Relaxed structures from a DFT study of C on Si's site at the 90° Shockley partial in Si (Fd-3m)

They can include metastable forms and reference structures, such as a clean host or a free molecule. Learned potentials proposed many of the starting structures, and made any amorphous part.

The defect in the dipole's cell (CSi575), relaxed in r2SCAN:
576
Lattice="18.8433 -18.9121 -0.0004 21.0148 18.9121 -0.0003 0 0 15.3992" pbc="T T T"
Si 23.083 -12.989 0.046
Si 18.673 -12.199 0.042
Si 25.256 -12.154 0.036
Si 11.93 -9.851 0.035
Si 18.643 -9.838 -0.001
Si 14.169 -9.047 0.001
Si 9.705 -5.787 0.048
Si 26.255 9.052 0
Si 28.494 9.855 0.034
Si 15.167 12.165 0.03
Si 21.75 12.211 0.042
Si 17.334 13.005 0.047
Si 21.007 -16.15 0.106
Si 16.555 -15.348 0.097
Si 16.457 -12.988 0.051
Si 7.473 -6.657 0.053
Si 9.694 -3.37 0.068
Si 31.781 -2.899 0.117
Si 5.061 -2.748 0.112
Si 35.358 2.756 0.112
Si 8.647 2.903 0.129
Si 30.733 3.368 0.074
Si 4.34 3.57 0.104
Si 30.72 5.787 0.05
Si 32.95 6.661 0.054
Si 23.966 12.997 0.051
Si 17.196 15.356 0.125
Si 23.863 15.358 0.096
Si 19.383 16.159 0.117
Si 37.939 -0.392 0.199
Si 2.478 0.404 0.198
Si 4.736 -0.391 0.264
Si 35.683 0.4 0.264
Si 31.345 -0.623 0.533
Si 9.089 0.623 0.533
Si 11.36 0.632 1.421
Si 29.101 -0.722 1.507
Si 15.745 -0.391 1.686
Si 22.418 -0.385 1.749
Si 18.009 0.397 1.748
Si 24.68 0.401 1.69
Si 13.151 -3.471 1.821
Si 19.908 -3.539 1.821
Si 15.453 -2.738 1.815
Si 22.146 -2.734 1.811
Si 18.286 2.746 1.81
Si 24.976 2.747 1.817
Si 11.776 2.914 1.781
Si 27.278 3.474 1.824
Si 13.989 3.605 1.797
Si 20.523 3.551 1.822
Si 14.048 5.946 1.84
Si 15.295 -9.838 1.93
Si 21.952 -9.84 1.919
Si 28.521 -9.783 1.867
Si 17.527 -9.053 1.917
Si 24.149 -9.031 1.908
Si 17.561 -6.689 1.873
Si 24.168 -6.69 1.867
Si 30.702 -6.693 1.912
Si 13.086 -5.852 1.878
Si 19.794 -5.898 1.864
Si 26.372 -5.92 1.851
Si 26.53 -3.591 1.861
Si 20.63 5.91 1.863
Si 27.341 5.856 1.879
Si 16.257 6.707 1.862
Si 22.864 6.699 1.873
Si 9.686 6.81 1.861
Si 16.278 9.05 1.904
Si 22.897 9.063 1.917
Si 25.13 9.844 1.931
Si 11.88 9.88 1.898
Si 18.475 9.855 1.915
Si 17.695 -16.141 2.029
Si 19.893 -15.347 2.023
Si 13.091 -13.02 1.985
Si 19.788 -12.991 1.974
Si 15.318 -12.21 1.97
Si 21.986 -12.194 1.964
Si 10.814 -9.026 1.96
Si 10.827 -6.62 1.961
Si 32.913 -5.989 1.955
Si 6.316 -5.887 1.984
Si 6.241 -3.514 2.023
Si 8.463 -2.648 2.03
Si 31.96 2.646 2.036
Si 5.439 2.773 2.039
Si 34.18 3.518 2.025
Si 7.567 3.667 2.042
Si 7.509 6.001 1.968
Si 29.598 6.626 1.96
Si 29.61 9.031 1.96
Si 18.436 12.209 1.963
Si 25.105 12.216 1.97
Si 20.634 13.004 1.973
Si 20.522 15.36 2.022
Si 22.721 16.153 2.029
Si 32.778 -3.67 2.064
Si 28.805 -3.036 2.078
Si 34.918 -2.763 2.071
Si 1.407 -0.397 2.118
Si 39.013 0.411 2.116
Si 34.617 -0.409 2.216
Si 5.804 0.424 2.212
Si 8.085 -0.309 2.392
Si 32.341 0.306 2.393
Si 12.375 -0.301 3.416
Si 28.047 0.314 3.42
Si 25.754 -0.4 3.589
Si 14.669 0.411 3.586
Si 16.558 -3.535 3.747
Si 23.204 -3.53 3.74
Si 18.822 -2.749 3.744
Si 25.426 -2.745 3.717
Si 12.026 -2.644 3.739
Si 19.086 -0.397 3.68
Si 21.341 0.409 3.68
Si 28.399 2.653 3.742
Si 14.996 2.757 3.714
Si 21.61 2.76 3.743
Si 17.22 3.542 3.739
Si 23.873 3.546 3.747
Si 10.773 3.762 3.732
Si 18.639 -9.84 3.848
Si 25.258 -9.782 3.835
Si 20.854 -9.047 3.836
Si 27.464 -8.984 3.79
Si 14.199 -6.666 3.808
Si 20.884 -6.688 3.794
Si 27.489 -6.643 3.771
Si 16.454 -5.899 3.794
Si 23.097 -5.885 3.783
Si 29.645 -5.69 3.773
C 29.656 -3.736 3.757
Si 17.323 5.898 3.781
Si 23.972 5.909 3.794
Si 10.778 6.068 3.771
Si 19.538 6.7 3.793
Si 26.228 6.669 3.81
Si 12.993 6.753 3.768
Si 12.994 9.076 3.789
Si 19.569 9.059 3.835
Si 15.195 9.84 3.833
Si 21.784 9.851 3.847
Si 16.556 -15.348 3.946
Si 16.456 -12.989 3.901
Si 23.096 -12.974 3.895
Si 18.671 -12.2 3.892
Si 25.271 -12.127 3.886
Si 11.93 -9.85 3.885
Si 14.169 -9.047 3.851
Si 7.474 -6.657 3.904
Si 9.705 -5.787 3.898
Si 9.695 -3.37 3.918
Si 31.465 -3.022 3.926
Si 30.727 3.376 3.917
Si 30.719 5.793 3.897
Si 32.949 6.662 3.903
Si 26.255 9.052 3.852
Si 28.494 9.855 3.885
Si 15.159 12.173 3.884
Si 21.75 12.212 3.891
Si 17.333 13.002 3.893
Si 23.966 12.997 3.901
Si 23.863 15.358 3.946
Si 21.012 -16.144 3.956
Si 5.061 -2.748 3.962
Si 37.941 -0.392 4.048
Si 2.48 0.408 4.048
Si 35.36 2.756 3.961
Si 8.647 2.9 3.978
Si 4.346 3.581 3.953
Si 17.226 15.354 3.951
Si 19.404 16.163 3.954
Si 4.737 -0.391 4.114
Si 35.685 0.401 4.115
Si 31.301 -0.681 4.344
Si 9.089 0.622 4.383
Si 29.058 -0.679 5.235
Si 11.361 0.632 5.271
Si 28.775 -3.023 5.354
Si 15.745 -0.391 5.537
Si 24.68 0.403 5.537
Si 26.51 -3.603 5.596
Si 22.418 -0.385 5.599
Si 18.009 0.397 5.598
Si 11.776 2.915 5.631
Si 13.989 3.605 5.648
Si 28.523 -9.783 5.709
Si 17.56 -6.69 5.725
Si 24.162 -6.694 5.711
Si 30.707 -6.699 5.655
Si 13.086 -5.852 5.729
Si 19.794 -5.899 5.715
Si 26.366 -5.929 5.683
Si 13.151 -3.471 5.672
Si 19.909 -3.539 5.675
Si 15.454 -2.738 5.666
Si 22.147 -2.734 5.662
Si 18.287 2.746 5.66
Si 24.975 2.748 5.666
Si 27.276 3.474 5.674
Si 20.523 3.551 5.672
Si 14.048 5.946 5.688
Si 20.63 5.91 5.713
Si 27.341 5.856 5.732
Si 16.257 6.707 5.711
Si 22.864 6.699 5.724
Si 9.686 6.811 5.705
Si 11.884 9.876 5.679
Si 13.087 -13.026 5.834
Si 19.787 -12.991 5.822
Si 15.315 -12.214 5.82
Si 21.985 -12.195 5.813
Si 15.293 -9.841 5.78
Si 21.95 -9.842 5.765
Si 17.525 -9.054 5.768
Si 10.814 -9.026 5.811
Si 24.146 -9.034 5.753
Si 10.827 -6.62 5.811
Si 32.907 -5.975 5.815
Si 6.316 -5.887 5.834
Si 32.755 -3.65 5.817
Si 34.91 -2.764 5.846
Si 7.51 6.001 5.815
Si 29.598 6.625 5.811
Si 29.61 9.031 5.811
Si 16.278 9.05 5.752
Si 22.897 9.063 5.767
Si 25.13 9.844 5.781
Si 18.474 9.855 5.765
Si 18.435 12.21 5.811
Si 25.105 12.216 5.82
Si 20.634 13.004 5.822
Si 17.695 -16.141 5.878
Si 19.892 -15.347 5.872
Si 6.241 -3.514 5.873
Si 8.464 -2.648 5.881
Si 31.953 2.627 5.865
Si 5.439 2.773 5.888
Si 34.173 3.51 5.869
Si 7.567 3.668 5.889
Si 20.521 15.36 5.87
Si 22.721 16.152 5.879
Si 1.407 -0.398 5.966
Si 39.013 0.41 5.966
Si 34.601 -0.417 6.052
Si 5.804 0.424 6.062
Si 8.085 -0.309 6.242
Si 32.307 0.271 6.209
Si 12.375 -0.301 7.267
Si 28.058 0.259 7.255
Si 25.762 -0.404 7.432
Si 14.67 0.411 7.437
Si 29.643 -3.746 7.484
Si 25.495 -2.749 7.531
Si 19.086 -0.397 7.53
Si 21.343 0.409 7.531
Si 27.423 -9.042 7.638
Si 20.891 -6.686 7.643
Si 27.43 -6.723 7.613
Si 29.65 -6.044 7.615
Si 16.454 -5.899 7.645
Si 23.107 -5.883 7.631
Si 16.558 -3.535 7.598
Si 23.252 -3.529 7.569
Si 18.822 -2.749 7.595
Si 12.027 -2.644 7.59
Si 28.408 2.618 7.573
Si 14.997 2.756 7.564
Si 21.611 2.76 7.594
Si 17.221 3.541 7.589
Si 23.874 3.545 7.598
Si 10.773 3.766 7.581
Si 17.323 5.898 7.631
Si 23.971 5.908 7.644
Si 10.777 6.072 7.618
Si 19.538 6.7 7.643
Si 12.988 6.772 7.606
Si 12.984 9.103 7.615
Si 16.456 -12.99 7.75
Si 23.083 -12.989 7.744
Si 18.672 -12.2 7.741
Si 25.256 -12.154 7.735
Si 11.93 -9.852 7.734
Si 18.641 -9.839 7.696
Si 25.228 -9.82 7.684
Si 14.169 -9.048 7.701
Si 20.858 -9.045 7.685
Si 14.199 -6.666 7.659
Si 9.705 -5.787 7.748
Si 30.72 5.783 7.744
Si 26.228 6.669 7.661
Si 19.569 9.059 7.685
Si 26.255 9.052 7.703
Si 15.192 9.841 7.679
Si 21.784 9.85 7.698
Si 28.494 9.855 7.735
Si 15.163 12.172 7.73
Si 21.75 12.211 7.74
Si 17.333 13.006 7.739
Si 21.007 -16.15 7.805
Si 16.552 -15.35 7.794
Si 7.474 -6.657 7.754
Si 9.695 -3.37 7.77
Si 31.765 -2.9 7.809
Si 5.061 -2.748 7.811
Si 35.355 2.753 7.807
Si 8.647 2.903 7.826
Si 30.732 3.361 7.758
Si 4.34 3.57 7.803
Si 32.949 6.659 7.752
Si 23.966 12.996 7.751
Si 17.19 15.356 7.773
Si 23.863 15.357 7.795
Si 19.379 16.16 7.789
Si 37.932 -0.393 7.892
Si 2.478 0.404 7.898
Si 4.736 -0.391 7.963
Si 35.672 0.396 7.955
Si 31.329 -0.623 8.227
Si 9.089 0.623 8.232
Si 29.066 -0.634 9.13
Si 11.36 0.634 9.12
Si 28.656 -2.916 9.436
Si 15.746 -0.389 9.389
Si 22.425 -0.387 9.447
Si 24.688 0.397 9.386
Si 26.375 -5.925 9.537
Si 26.444 -3.588 9.495
Si 13.153 -3.471 9.524
Si 19.927 -3.539 9.516
Si 15.457 -2.736 9.519
Si 22.174 -2.737 9.498
Si 18.011 0.396 9.45
Si 18.287 2.746 9.511
Si 24.98 2.742 9.513
Si 11.775 2.917 9.479
Si 20.525 3.549 9.524
Si 27.286 3.455 9.515
Si 13.987 3.613 9.492
Si 14.044 5.955 9.529
Si 15.297 -9.837 9.63
Si 21.948 -9.842 9.616
Si 28.519 -9.793 9.561
Si 17.529 -9.052 9.617
Si 24.144 -9.036 9.604
Si 30.735 -6.78 9.556
Si 17.565 -6.688 9.574
Si 24.169 -6.692 9.561
Si 13.086 -5.853 9.579
Si 19.8 -5.897 9.564
Si 27.345 5.842 9.575
Si 20.63 5.909 9.565
Si 16.256 6.708 9.559
Si 22.865 6.697 9.576
Si 9.684 6.803 9.557
Si 16.275 9.051 9.599
Si 22.896 9.061 9.618
Si 11.9 9.818 9.559
Si 25.13 9.84 9.634
Si 18.471 9.858 9.612
Si 17.692 -16.143 9.727
Si 19.89 -15.349 9.721
Si 13.092 -13.019 9.683
Si 19.786 -12.993 9.672
Si 15.319 -12.209 9.669
Si 21.983 -12.197 9.663
Si 10.814 -9.028 9.66
Si 10.828 -6.621 9.661
Si 32.915 -5.983 9.663
Si 6.315 -5.888 9.685
Si 32.845 -3.654 9.726
Si 6.238 -3.514 9.724
Si 34.973 -2.761 9.731
Si 8.461 -2.648 9.731
Si 31.959 2.652 9.726
Si 5.437 2.77 9.739
Si 34.18 3.52 9.72
Si 7.566 3.663 9.74
Si 7.507 5.995 9.666
Si 29.6 6.619 9.658
Si 29.611 9.027 9.659
Si 18.435 12.212 9.659
Si 25.104 12.214 9.672
Si 20.632 13.005 9.67
Si 20.509 15.36 9.71
Si 22.712 16.151 9.722
Si 1.402 -0.399 9.814
Si 39.008 0.408 9.812
Si 34.614 -0.414 9.91
Si 5.803 0.422 9.912
Si 8.085 -0.308 10.092
Si 32.334 0.314 10.084
Si 12.374 -0.298 11.116
Si 28.058 0.296 11.132
Si 25.762 -0.399 11.291
Si 14.667 0.419 11.286
Si 29.645 -3.748 11.436
Si 16.572 -3.535 11.447
Si 23.221 -3.528 11.441
Si 18.843 -2.75 11.445
Si 25.442 -2.74 11.418
Si 12.025 -2.642 11.438
Si 19.093 -0.398 11.381
Si 21.351 0.404 11.382
Si 28.406 2.639 11.442
Si 14.992 2.767 11.414
Si 21.615 2.756 11.444
Si 17.219 3.543 11.438
Si 23.88 3.539 11.448
Si 10.772 3.763 11.432
Si 18.641 -9.839 11.547
Si 25.226 -9.823 11.535
Si 20.856 -9.046 11.536
Si 27.422 -9.047 11.489
Si 14.202 -6.665 11.508
Si 20.891 -6.687 11.494
Si 27.425 -6.728 11.47
Si 29.643 -6.049 11.47
Si 16.459 -5.898 11.494
Si 23.107 -5.885 11.483
Si 17.32 5.9 11.48
Si 23.975 5.903 11.494
Si 10.777 6.068 11.471
Si 12.995 6.748 11.468
Si 19.535 6.702 11.492
Si 26.235 6.653 11.512
Si 12.997 9.067 11.489
Si 19.565 9.062 11.535
Si 15.196 9.835 11.532
Si 21.781 9.852 11.547
Si 16.554 -15.349 11.645
Si 16.456 -12.989 11.6
Si 23.082 -12.991 11.594
Si 18.672 -12.2 11.591
Si 25.254 -12.156 11.585
Si 11.932 -9.85 11.584
Si 14.172 -9.047 11.551
Si 7.473 -6.659 11.603
Si 9.704 -5.788 11.598
Si 9.694 -3.37 11.618
Si 30.732 3.374 11.617
Si 30.721 5.791 11.597
Si 32.951 6.662 11.603
Si 26.258 9.041 11.553
Si 28.494 9.851 11.584
Si 15.168 12.167 11.581
Si 21.747 12.213 11.59
Si 17.339 13.003 11.593
Si 23.964 12.998 11.6
Si 17.232 15.354 11.649
Si 23.852 15.358 11.645
Si 21.005 -16.152 11.655
Si 31.771 -2.891 11.665
Si 5.053 -2.749 11.661
Si 37.94 -0.393 11.746
Si 2.475 0.402 11.746
Si 35.357 2.756 11.659
Si 8.647 2.9 11.677
Si 4.338 3.569 11.653
Si 19.407 16.161 11.653
Si 4.733 -0.392 11.812
Si 35.683 0.4 11.81
Si 31.334 -0.616 12.079
Si 9.089 0.622 12.083
Si 29.071 -0.638 12.994
Si 11.36 0.634 12.972
Si 15.745 -0.389 13.233
Si 24.694 0.395 13.247
Si 22.429 -0.387 13.304
Si 18.01 0.397 13.296
Si 11.775 2.917 13.332
Si 28.518 -9.792 13.414
Si 30.736 -6.781 13.406
Si 17.566 -6.687 13.424
Si 24.17 -6.692 13.415
Si 13.086 -5.852 13.427
Si 19.801 -5.897 13.416
Si 26.376 -5.924 13.394
Si 26.445 -3.587 13.357
Si 13.153 -3.471 13.369
Si 19.93 -3.538 13.382
Si 28.658 -2.913 13.381
Si 15.456 -2.736 13.361
Si 22.178 -2.737 13.379
Si 18.287 2.747 13.358
Si 24.982 2.74 13.37
Si 27.289 3.446 13.389
Si 13.986 3.613 13.353
Si 20.524 3.55 13.37
Si 27.347 5.836 13.438
Si 20.63 5.91 13.411
Si 14.043 5.956 13.4
Si 16.255 6.706 13.412
Si 22.865 6.698 13.422
Si 9.684 6.804 13.408
Si 11.901 9.817 13.414
Si 13.093 -13.018 13.534
Si 19.786 -12.992 13.522
Si 15.32 -12.208 13.52
Si 21.984 -12.197 13.513
Si 15.297 -9.837 13.48
Si 21.949 -9.842 13.467
Si 17.53 -9.051 13.468
Si 10.814 -9.027 13.51
Si 24.145 -9.035 13.455
Si 10.827 -6.621 13.51
Si 32.917 -5.985 13.51
Si 6.315 -5.888 13.533
Si 7.506 5.995 13.517
Si 29.599 6.62 13.512
Si 16.276 9.048 13.454
Si 29.61 9.028 13.511
Si 22.896 9.062 13.465
Si 25.129 9.842 13.479
Si 18.472 9.857 13.467
Si 18.435 12.212 13.514
Si 25.104 12.215 13.518
Si 20.633 13.004 13.523
Si 17.693 -16.142 13.579
Si 19.89 -15.348 13.572
Si 32.851 -3.656 13.575
Si 6.237 -3.514 13.571
Si 34.977 -2.76 13.587
Si 8.461 -2.648 13.579
Si 31.96 2.653 13.58
Si 5.437 2.77 13.588
Si 34.18 3.521 13.572
Si 7.566 3.663 13.59
Si 20.511 15.36 13.579
Si 22.713 16.151 13.583
Si 1.405 -0.399 13.667
Si 39.011 0.409 13.665
Si 34.618 -0.413 13.761
Si 5.802 0.422 13.761
Si 8.083 -0.309 13.942
Si 32.337 0.314 13.938
Si 12.375 -0.301 14.965
Si 28.082 0.24 15.027
Si 14.669 0.411 15.135
Si 19.086 -0.397 15.228
Si 25.773 -0.405 15.151
Si 21.342 0.409 15.229
Si 27.423 -9.041 15.341
Si 20.893 -6.686 15.345
Si 27.43 -6.722 15.327
Si 29.651 -6.048 15.324
Si 16.454 -5.898 15.342
Si 23.11 -5.883 15.337
Si 16.557 -3.535 15.294
Si 23.258 -3.529 15.316
Si 18.822 -2.749 15.292
Si 25.502 -2.747 15.308
Si 12.027 -2.644 15.287
Si 28.416 2.606 15.315
Si 14.996 2.756 15.264
Si 21.611 2.76 15.292
Si 17.221 3.542 15.288
Si 23.874 3.545 15.297
Si 10.773 3.766 15.283
Si 17.322 5.898 15.331
Si 23.972 5.908 15.343
Si 10.776 6.072 15.324
Si 19.538 6.7 15.342
Si 12.986 6.775 15.333
Si 25.228 -9.82 15.386
Si 20.859 -9.045 15.388
Si 14.199 -6.666 15.357
Si 29.647 -3.75 15.389
Si 26.228 6.669 15.358
Si 12.982 9.105 15.365
Si 19.568 9.059 15.384
Si 15.194 9.836 15.384
Si 21.784 9.851 15.396
